Relaxed point defects in ZrTi3N4 (Cmmm)

Each is one defect in a periodic cell, named by the atoms that it adds and removes. Nearby atoms may have rearranged, and its site needn't be the most stable one. Unless it was free, the lattice is the bulk crystal's, which may come from another functional.

One Ti vacancy (N48Ti35Zr12), relaxed in r2SCAN:
95
Lattice="6.1266 -8.66 0 6.1266 8.66 0 -6.1266 0 9.1969" pbc="T T T"
Ti 6.144 -4.369 0.036
N 9.191 -2.124 0.006
Ti 3.046 0.039 0.036
Zr 0.041 0.053 0.031
N 9.193 2.114 -0.001
N 6.124 2.216 -0.001
Zr 3.022 4.277 0.031
N 6.126 6.454 0.006
Ti 4.666 -6.476 1.533
N 4.666 -4.327 1.533
N 7.573 -4.222 1.533
Ti 1.522 -2.225 1.533
Ti 4.595 -2.165 1.533
Ti 7.668 -2.105 1.533
N 1.617 -0.108 1.533
N 4.524 -0.003 1.533
N 7.73 0.027 1.533
N 10.659 0.005 1.533
Ti 4.524 2.146 1.533
Ti 7.658 2.165 1.533
N 4.658 4.325 1.533
N 7.587 4.303 1.533
Ti 4.595 6.495 1.533
Ti 6.144 -4.369 3.029
Ti 3.046 0.039 3.029
Zr 0.041 0.053 3.034
Zr 3.022 4.277 3.034
N 3.066 -6.546 3.066
Zr 3.071 -4.341 3.073
N -0.001 -2.206 3.059
N 6.125 -2.215 3.068
N 3.065 -2.115 3.068
Zr 6.119 0.011 3.073
Ti 9.202 0.015 3.07
N 3.136 2.104 3.132
N -0.073 2.226 3.132
N 6.124 2.216 3.066
Ti 6.115 4.315 3.07
N 3.064 6.536 3.059
Ti 1.532 -6.495 4.618
Ti 4.557 -6.495 4.632
N 1.458 -4.331 4.602
N 4.663 -4.33 4.601
Ti 1.53 -2.171 4.589
Ti 4.595 -2.165 4.607
Ti 7.66 -2.159 4.589
N -1.594 0.005 4.588
N 1.611 -0.001 4.588
N 4.527 0 4.601
N 7.732 0.001 4.602
Ti 1.532 2.165 4.55
Ti 4.633 2.165 4.632
N 1.452 4.331 4.588
N 4.657 4.325 4.588
Ti 4.595 6.495 4.578
Ti -0.002 -4.329 6.146
Zr 3.057 -4.326 6.147
N -0.001 -2.216 6.126
N 6.126 -2.216 6.136
N 3.064 -2.114 6.136
Ti -3.061 -0.001 6.146
Zr 0.006 -0.004 6.115
Ti 3.066 -0.001 6.116
Zr 6.133 -0.004 6.147
N 3.052 2.116 6.107
N 0.011 2.214 6.107
Ti -0.002 4.331 6.116
Zr 3.057 4.334 6.115
N 3.064 6.546 6.126
N 3.052 -6.544 6.156
N 6.138 2.214 6.156
Ti -1.494 2.165 7.63
Ti 1.532 2.165 7.645
Ti 4.557 2.165 7.63
Ti 1.532 -6.495 7.712
N -1.463 -4.33 7.661
N 1.452 -4.329 7.675
Ti -1.532 -2.165 7.656
Ti 1.533 -2.159 7.674
Ti 4.595 -2.165 7.685
N -4.515 -0.001 7.675
N -1.6 0 7.661
N 1.606 0.001 7.661
N 4.533 0.005 7.674
N -1.469 4.325 7.674
N 1.458 4.329 7.661
Ti 1.53 6.489 7.674
N -0.073 -6.434 9.131
N -2.991 2.104 9.131
N -0.002 -2.215 9.195
N -3.062 -2.115 9.195
Zr -0.007 0.011 9.189
Ti 3.075 0.015 9.193
Ti -0.012 4.315 9.193
Zr 3.071 4.319 9.189

One N vacancy (N47Ti36Zr12), relaxed in r2SCAN:
95
Lattice="6.1266 -8.66 0 6.1266 8.66 0 -6.1266 0 9.1969" pbc="T T T"
Zr 6.127 -8.654 0
Zr 3.072 -4.343 0
Ti 6.127 -4.247 0
N 6.127 -2.216 0
N 3.065 -2.114 0
N 9.189 -2.114 0
Ti 3.06 0.012 0
Zr 6.127 -0.007 0
Ti 9.193 0.012 0
N 3.06 2.113 0
N 9.193 2.113 0
N 6.127 2.213 0
Zr 3.055 4.317 0
Ti 6.127 4.316 0
N 6.127 6.466 0
N 4.675 -4.352 1.525
N 7.578 -4.352 1.525
Ti 4.594 -2.188 1.538
Ti 7.659 -2.188 1.538
Ti 1.53 -2.142 1.529
N 1.61 0.002 1.534
N 4.523 -0.005 1.535
N 7.73 -0.005 1.535
N 10.644 0.002 1.534
Ti 4.595 2.172 1.513
Ti 7.659 2.172 1.513
N 4.667 4.342 1.531
N 7.586 4.342 1.531
Ti 4.596 6.518 1.529
Ti 4.524 -6.508 1.604
Ti 1.603 2.152 1.604
N 3.044 -6.55 3.074
Zr 3.069 -4.324 3.061
Ti 6.127 -4.334 3.055
N 0 -2.212 3.063
N 6.127 -2.22 3.066
N 3.064 -2.113 3.07
Zr 0 0.008 3.053
Ti 3.054 -0.006 3.058
Zr 6.127 0.001 3.069
Ti 9.199 -0.006 3.058
N 3.083 2.11 3.074
N 0 2.218 3.074
N 6.127 2.218 3.052
Zr 3.057 4.336 3.061
Ti 6.127 4.329 3.068
N 3.062 6.547 3.07
N 1.46 -4.329 4.596
N 4.667 -4.329 4.6
Ti -1.521 -2.164 4.594
Ti 1.521 -2.164 4.594
Ti 4.605 -2.164 4.603
Ti 7.648 -2.164 4.603
N -1.603 -0.002 4.597
N 1.603 -0.002 4.597
N 4.523 -0.002 4.6
N 7.73 -0.002 4.6
Ti -1.523 2.165 4.603
Ti 1.523 2.165 4.603
Ti 4.603 2.165 4.594
Ti 7.65 2.165 4.594
N 1.46 4.331 4.6
N 4.667 4.331 4.596
N 3.083 -6.55 6.122
Ti 0 -4.334 6.141
Zr 3.057 -4.324 6.136
N 0 -2.22 6.131
N 6.127 -2.212 6.134
N 3.062 -2.113 6.127
Ti -3.073 -0.006 6.139
Zr 0 0.001 6.128
Ti 3.073 -0.006 6.139
Zr 6.127 0.008 6.144
N 3.044 2.11 6.122
N 0 2.218 6.144
N 6.127 2.218 6.123
Ti 0 4.329 6.129
Zr 3.069 4.336 6.136
N 3.064 6.547 6.127
Ti 1.603 -6.508 7.593
Ti 4.524 2.152 7.593
N -1.452 -4.352 7.672
N 1.452 -4.352 7.672
Ti -1.533 -2.188 7.659
Ti 1.533 -2.188 7.659
Ti 4.596 -2.142 7.668
N -4.517 0.002 7.663
N -1.604 -0.005 7.662
N 1.604 -0.005 7.662
N 4.517 0.002 7.663
Ti -1.532 2.172 7.684
Ti 1.532 2.172 7.684
N -1.459 4.342 7.666
N 1.459 4.342 7.666
Ti 1.53 6.518 7.668
